Relaxed structures from a DFT study of the reaction O-H* + InCl3 → O-InCl2* + HCl (first ligand exchange) on hydroxylated β-Ga2O3(010), with 5.8 terminal OH and 5.8 bridging OH per nm²

They can include metastable forms and reference structures, such as a clean host or a free molecule. Learned potentials proposed many of the starting structures, and made any amorphous part.

A slab (Cl2Ga48H31InO88), relaxed in r2SCAN+rVV10 with the first 64 atoms held:
170
Lattice="11.595 0 0 -2.9132 11.8541 0 0 0 27.5" pbc="T T F"
H 0.086 2.013 6
H 5.876 2.017 6.003
H 3.481 5.823 6.08
H 9.279 5.826 6.08
H 0.776 6.104 6.14
H 6.575 6.106 6.142
H 3.143 9.469 6.338
H 8.938 9.467 6.337
O 2.661 6.245 6.365
O 8.458 6.245 6.366
O -0.102 5.953 6.536
O 5.697 5.956 6.537
O 2.764 10.25 6.752
O 8.56 10.249 6.751
O -0.211 1.915 6.909
O 5.583 1.913 6.912
H -0.789 7.461 7.334
H 5.008 7.463 7.335
H 4.661 0.448 7.402
H 10.461 0.448 7.402
H -1.98 11.414 7.382
H 3.818 11.414 7.382
H 4.384 3.201 7.571
H 10.173 3.206 7.567
Ga 0.117 4.928 8.009
Ga 5.914 4.929 8.009
Ga 2.827 6.977 7.999
Ga 8.624 6.977 8
O 1.466 0.061 8.066
O 7.263 0.061 8.067
O -1.32 7.886 8.054
O 4.477 7.888 8.054
O 1.3 11.826 8.139
O 7.098 11.827 8.137
O 1.547 3.789 8.156
O 7.344 3.789 8.156
O 4.306 3.982 8.152
O 10.102 3.982 8.155
O 1.374 8.075 8.207
O 7.172 8.075 8.207
Ga 1.709 9.922 8.244
Ga 7.506 9.922 8.243
Ga 1.116 1.959 8.26
Ga 6.912 1.959 8.261
Ga 2.921 4.041 9.534
Ga 8.717 4.042 9.535
Ga 4.236 1.048 9.645
Ga 10.034 1.049 9.644
O 2.686 2.036 9.598
O 8.483 2.036 9.598
O 0.06 5.902 9.586
O 5.857 5.903 9.587
O 2.857 5.961 9.554
O 8.654 5.961 9.555
Ga -0.029 7.827 9.558
Ga 5.768 7.827 9.558
O 0.17 9.835 9.603
O 5.967 9.835 9.604
Ga -1.381 10.825 9.586
Ga 4.416 10.825 9.586
O 2.834 9.941 9.747
O 8.632 9.941 9.747
O 0.026 1.931 9.768
O 5.823 1.93 9.769
O -1.291 7.882 11.039
O 4.505 7.877 11.04
O 1.541 3.852 11.137
O 7.338 3.851 11.136
O 4.153 3.983 11.053
O 9.941 3.981 11.062
Ga -0.042 4.84 11.075
Ga 5.767 4.849 11.087
Ga 2.896 7.005 11.062
Ga 8.699 7.003 11.07
O 1.329 8.013 11.136
O 7.127 8.008 11.131
O 4.272 0.05 11.188
O 10.073 0.048 11.185
Ga 1.326 1.875 11.221
Ga 7.126 1.876 11.217
Ga 1.546 9.993 11.208
Ga 7.345 9.993 11.209
O -1.401 11.821 11.154
O 4.393 11.816 11.154
O 8.568 2.056 12.649
Ga 2.988 4.047 12.562
Ga 8.774 4.049 12.594
O 0.041 5.897 12.582
O 5.828 5.891 12.606
O 2.812 5.965 12.582
O 8.61 5.967 12.588
Ga -0.127 7.819 12.566
Ga 5.685 7.808 12.551
O 0.092 9.81 12.64
O 5.894 9.793 12.635
Ga 4.348 1.07 12.726
Ga 10.147 1.066 12.727
O 0.167 1.929 12.744
O 5.963 1.929 12.744
O 2.772 2.07 12.665
O 2.707 9.934 12.736
O 8.513 9.936 12.732
Ga -1.478 10.816 12.706
Ga 4.324 10.801 12.701
O 4.255 4.027 14.047
O -1.411 7.866 14.018
O 4.39 7.877 14.019
O 10.034 4.026 14.061
Ga 0.028 4.895 14.111
Ga 2.798 7.01 14.086
Ga 8.614 6.952 14.134
O 1.235 7.962 14.139
O 7.066 7.957 14.133
O 10.075 0.017 14.234
Ga 7.228 1.886 14.228
O 1.596 3.907 14.194
O 7.426 3.913 14.174
Ga 5.865 4.89 14.161
Ga 1.438 9.968 14.216
Ga 7.259 9.959 14.222
O 4.283 0.042 14.253
Ga 1.397 1.886 14.266
O -1.427 11.825 14.259
O 4.366 11.806 14.251
Ga 3.101 4.005 15.499
Ga 5.563 7.828 15.469
Ga -0.305 7.866 15.535
O 5.837 2.041 15.636
O 8.595 2.118 15.583
O 2.804 2.154 15.628
Ga 8.918 3.995 15.622
O 2.831 5.932 15.607
O 0.109 5.979 15.616
O 5.853 5.956 15.649
O 0.058 9.708 15.588
O 5.851 9.676 15.585
O 0.036 1.944 15.665
O 8.659 5.936 15.689
O 2.755 9.837 15.708
O 8.547 9.902 15.739
Ga 4.253 1.041 15.81
Ga 10.019 1.003 15.805
Ga -1.396 10.807 15.811
Ga 4.394 10.774 15.793
H -0.108 2.769 16.182
H -0.352 5.476 16.334
H 3.143 6.41 16.392
H 9.187 6.443 16.373
H 6.311 2.195 16.469
H 2.226 10.188 16.455
H 8.007 10.322 16.456
O 10.41 4.028 16.814
O -1.34 7.551 17.039
O 3.912 4.192 17.223
O 4.682 7.52 17.161
O 4.485 0.073 17.314
O 7.303 11.809 17.263
O -1.196 11.548 17.436
O 4.502 11.548 17.412
H -1.685 8.33 17.484
H 0.913 0.139 17.729
H 10.158 4.006 17.742
In 5.532 5.526 17.669
H 0.693 11.749 17.696
H 6.436 11.68 17.684
H 3.786 3.449 17.824
Cl 7.378 3.891 17.763
H 4.627 8.206 17.836
H 3.628 11.785 17.752
Cl 5.362 5.999 19.956

A slab (Cl2Ga48H31InO88), relaxed in r2SCAN+rVV10 with the first 64 atoms held:
170
Lattice="11.595 0 0 -2.9132 11.8541 0 0 0 27.5" pbc="T T F"
H 0.086 2.013 6
H 5.876 2.017 6.003
H 3.481 5.823 6.08
H 9.279 5.826 6.08
H 0.776 6.104 6.14
H 6.575 6.106 6.142
H 3.143 9.469 6.338
H 8.938 9.467 6.337
O 2.661 6.245 6.366
O 8.458 6.245 6.366
O -0.102 5.953 6.536
O 5.697 5.956 6.538
O 2.764 10.25 6.752
O 8.56 10.249 6.75
O -0.211 1.915 6.909
O 5.583 1.913 6.912
H -0.789 7.461 7.334
H 5.008 7.463 7.335
H 4.661 0.448 7.402
H 10.461 0.448 7.402
H -1.98 11.414 7.382
H 3.818 11.414 7.382
H 4.384 3.201 7.571
H 10.173 3.206 7.567
Ga 0.117 4.928 8.009
Ga 5.914 4.929 8.009
Ga 2.827 6.977 7.999
Ga 8.624 6.977 8
O 1.466 0.061 8.066
O 7.262 0.062 8.067
O -1.32 7.886 8.054
O 4.476 7.888 8.054
O 1.3 11.826 8.138
O 7.098 11.827 8.137
O 1.547 3.789 8.156
O 7.344 3.789 8.156
O 4.306 3.982 8.152
O 10.102 3.982 8.155
O 1.374 8.075 8.206
O 7.172 8.075 8.206
Ga 1.709 9.922 8.244
Ga 7.506 9.922 8.244
Ga 1.116 1.959 8.26
Ga 6.912 1.959 8.261
Ga 2.921 4.041 9.534
Ga 8.717 4.042 9.535
Ga 4.236 1.048 9.644
Ga 10.034 1.049 9.644
O 2.686 2.036 9.598
O 8.483 2.036 9.598
O 0.06 5.902 9.586
O 5.857 5.903 9.587
O 2.857 5.961 9.554
O 8.654 5.961 9.554
Ga -0.03 7.827 9.558
Ga 5.768 7.827 9.558
O 0.17 9.834 9.603
O 5.967 9.835 9.604
Ga -1.381 10.825 9.586
Ga 4.416 10.825 9.586
O 2.834 9.941 9.747
O 8.632 9.941 9.747
O 0.026 1.931 9.768
O 5.823 1.93 9.769
O -1.286 7.88 11.043
O 4.507 7.878 11.047
O 1.541 3.854 11.132
O 7.336 3.855 11.135
O 4.151 3.986 11.05
O 9.938 3.981 11.066
Ga -0.044 4.836 11.07
Ga 5.765 4.853 11.09
Ga 2.9 7.002 11.068
Ga 8.699 7.008 11.065
O 1.332 8.01 11.138
O 7.126 8.008 11.133
O 4.275 0.047 11.187
O 10.072 0.047 11.184
Ga 1.328 1.872 11.219
Ga 7.123 1.878 11.218
Ga 1.552 9.991 11.21
Ga 7.343 9.99 11.208
O -1.4 11.816 11.155
O 4.392 11.818 11.154
Ga 2.978 4.049 12.554
Ga 8.764 4.055 12.596
O 0.048 5.891 12.58
O 5.829 5.894 12.609
O 2.823 5.971 12.593
O 8.612 5.971 12.581
Ga -0.109 7.811 12.563
Ga 5.679 7.809 12.567
O 0.101 9.797 12.647
O 5.896 9.793 12.631
Ga 4.346 1.071 12.724
Ga 10.142 1.075 12.719
O 0.16 1.937 12.733
O 5.959 1.937 12.742
O 2.769 2.065 12.651
O 8.564 2.066 12.651
O 2.716 9.925 12.737
O 8.516 9.927 12.73
Ga -1.472 10.804 12.702
Ga 4.327 10.804 12.702
O 4.242 4.02 14.027
O -1.387 7.838 14.021
O 10.013 4.052 14.075
Ga 0.023 4.875 14.097
Ga 2.839 6.988 14.125
Ga 8.623 6.954 14.124
O 4.414 7.871 14.069
O 7.079 7.955 14.143
O 4.288 0.036 14.246
O 10.08 0.035 14.228
Ga 7.221 1.895 14.231
O 1.58 3.884 14.178
O 7.414 3.925 14.178
Ga 5.846 4.893 14.165
O 1.258 7.944 14.17
Ga 1.455 9.963 14.222
Ga 7.26 9.978 14.213
O -1.433 11.819 14.249
O 4.361 11.82 14.244
Ga 1.388 1.876 14.253
Ga 3.114 3.975 15.487
Ga 5.642 7.836 15.504
Ga -0.29 7.88 15.532
O 5.857 9.715 15.538
O 5.829 2.041 15.63
O 2.793 2.127 15.601
O 8.588 2.132 15.591
Ga 8.888 4.011 15.64
O 0.164 5.947 15.65
O 5.72 5.933 15.65
O 0.06 9.719 15.582
O 0.026 1.952 15.655
O 2.767 5.908 15.662
O 8.636 5.956 15.688
O 2.763 9.847 15.715
O 8.553 9.9 15.73
Ga 4.25 1.032 15.807
Ga 10.01 1.011 15.804
Ga -1.397 10.815 15.809
Ga 4.399 10.786 15.786
H 1.827 5.972 15.951
H -0.099 2.773 16.177
H -0.362 5.431 16.334
H 9.162 6.455 16.376
H 8.013 10.31 16.449
H 6.279 2.245 16.465
H 2.238 10.199 16.464
O 10.406 4.075 16.811
O -1.302 7.537 17.038
O 3.936 4.097 17.184
O 4.488 0.064 17.309
O 7.31 11.82 17.261
O 5.315 7.66 17.356
O -1.203 11.55 17.435
O 4.528 11.548 17.41
H -1.619 8.314 17.507
H 0.901 0.129 17.731
H 10.163 4.074 17.742
In 5.439 5.539 17.695
H 0.699 11.743 17.7
H 6.441 11.69 17.68
H 3.753 3.403 17.825
Cl 7.377 3.977 17.753
H 3.662 11.792 17.763
H 5.305 8.389 17.983
Cl 4.948 5.661 19.986

A slab (Cl2Ga48H31InO88), relaxed in r2SCAN+rVV10 with the first 64 atoms held:
170
Lattice="11.595 0 0 -2.9132 11.8541 0 0 0 27.5" pbc="T T F"
H 0.086 2.013 6
H 5.876 2.017 6.003
H 3.481 5.823 6.08
H 9.279 5.826 6.08
H 0.776 6.104 6.14
H 6.575 6.106 6.142
H 3.143 9.469 6.338
H 8.938 9.467 6.337
O 2.661 6.245 6.365
O 8.458 6.245 6.366
O -0.102 5.953 6.536
O 5.697 5.956 6.537
O 2.764 10.25 6.752
O 8.56 10.249 6.751
O -0.211 1.915 6.909
O 5.583 1.913 6.912
H -0.789 7.461 7.334
H 5.008 7.463 7.335
H 4.661 0.448 7.402
H 10.461 0.448 7.402
H -1.98 11.414 7.382
H 3.818 11.414 7.382
H 4.384 3.201 7.571
H 10.173 3.206 7.567
Ga 0.117 4.928 8.009
Ga 5.914 4.929 8.009
Ga 2.827 6.977 7.999
Ga 8.624 6.977 8
O 1.466 0.061 8.066
O 7.263 0.061 8.067
O -1.32 7.886 8.054
O 4.477 7.888 8.054
O 1.3 11.826 8.139
O 7.098 11.827 8.137
O 1.547 3.789 8.156
O 7.344 3.789 8.156
O 4.306 3.982 8.152
O 10.102 3.982 8.155
O 1.374 8.075 8.207
O 7.172 8.075 8.207
Ga 1.709 9.922 8.244
Ga 7.506 9.922 8.243
Ga 1.116 1.959 8.26
Ga 6.912 1.959 8.261
Ga 2.921 4.041 9.534
Ga 8.717 4.042 9.535
Ga 4.236 1.048 9.645
Ga 10.034 1.049 9.644
O 2.686 2.036 9.598
O 8.483 2.036 9.598
O 0.06 5.902 9.586
O 5.857 5.903 9.587
O 2.857 5.961 9.554
O 8.654 5.961 9.555
Ga -0.029 7.827 9.558
Ga 5.768 7.827 9.558
O 0.17 9.835 9.603
O 5.967 9.835 9.604
Ga -1.381 10.825 9.586
Ga 4.416 10.825 9.586
O 2.834 9.941 9.747
O 8.632 9.941 9.747
O 0.026 1.931 9.768
O 5.823 1.93 9.769
O 9.951 3.973 11.048
O -1.296 7.89 11.034
O 4.508 7.873 11.049
O 1.539 3.858 11.138
O 7.343 3.854 11.123
O 4.146 4.005 11.055
Ga -0.041 4.843 11.077
Ga 5.768 4.855 11.094
Ga 2.891 7.012 11.062
Ga 8.698 7.006 11.064
O 1.323 8.023 11.132
O 10.077 0.033 11.179
O 4.262 0.051 11.189
Ga 1.329 1.878 11.223
Ga 7.133 1.873 11.22
O 7.123 8.004 11.154
Ga 1.542 10.001 11.202
Ga 7.345 9.979 11.217
O -1.412 11.82 11.155
O 4.405 11.81 11.151
Ga 8.781 4.023 12.564
Ga 2.975 4.075 12.567
O 0.032 5.91 12.58
O 5.854 5.879 12.632
O 2.797 5.994 12.589
O 8.625 5.952 12.568
Ga -0.131 7.826 12.555
Ga 5.66 7.791 12.582
O 0.076 9.815 12.648
Ga 4.351 1.074 12.734
Ga 10.151 1.065 12.703
O 5.963 1.931 12.706
O 8.58 2.046 12.65
O 2.771 2.081 12.657
O 5.894 9.779 12.672
O 2.707 9.938 12.731
O 8.502 9.925 12.75
Ga -1.496 10.824 12.711
Ga 4.326 10.802 12.691
O 0.171 1.926 12.751
O 10.093 4.001 14.02
O 4.217 4.062 14.022
O -1.445 7.852 14.004
O 7.482 3.921 14.128
Ga 0.061 4.924 14.118
Ga 8.587 6.919 14.11
Ga 2.79 7.005 14.123
O 4.395 7.87 14.052
O 1.21 7.962 14.132
O 1.461 0.001 14.25
O 10.106 0.002 14.229
Ga 1.454 1.928 14.249
O 1.605 3.935 14.202
Ga 5.866 4.8 14.154
O 7.059 7.944 14.237
Ga 1.424 9.995 14.198
O 4.39 11.809 14.248
O 4.26 0.054 14.26
Ga 7.112 1.903 14.31
Ga 7.258 9.933 14.254
Ga 8.964 3.967 15.512
Ga -0.328 7.889 15.49
O 8.592 2.127 15.649
O 2.795 2.169 15.638
O 5.827 2.227 15.553
Ga 3.175 4.027 15.569
Ga 5.51 7.803 15.568
O 0.074 9.71 15.611
Ga 10.056 1.073 15.696
O 0.074 1.972 15.712
O 5.849 5.89 15.656
O 8.608 5.861 15.654
O 0.028 6.004 15.656
O 2.772 5.967 15.66
O 5.863 9.694 15.66
O 2.738 9.822 15.684
Ga 4.368 10.733 15.727
Ga 4.388 1.213 15.776
O 8.613 9.97 15.757
Ga -1.313 10.895 15.811
H -0.099 2.811 16.192
H 8.797 9.115 16.207
H 5.358 5.416 16.38
H -0.441 5.498 16.363
H 3.298 6.441 16.352
H 9.06 6.372 16.366
H 2.197 10.228 16.396
O -1.665 7.826 16.844
O 10.301 4.055 16.857
O 4.247 4.214 17.064
O 4.482 7.541 17.078
H 7.524 11.041 17.096
O 4.558 0.066 17.209
O 10.039 0.062 17.259
H 1.503 0.797 17.313
O 4.156 11.54 17.39
O -1.135 11.73 17.395
H 3.186 11.786 17.528
H 4.26 8.323 17.591
H 0.774 11.779 17.623
H 9.997 3.779 17.731
H -1.402 8.037 17.744
H 3.818 4.633 17.814
In 8.544 0.266 18.719
Cl 8.554 2.515 19.323
Cl 5.892 10.373 20.22
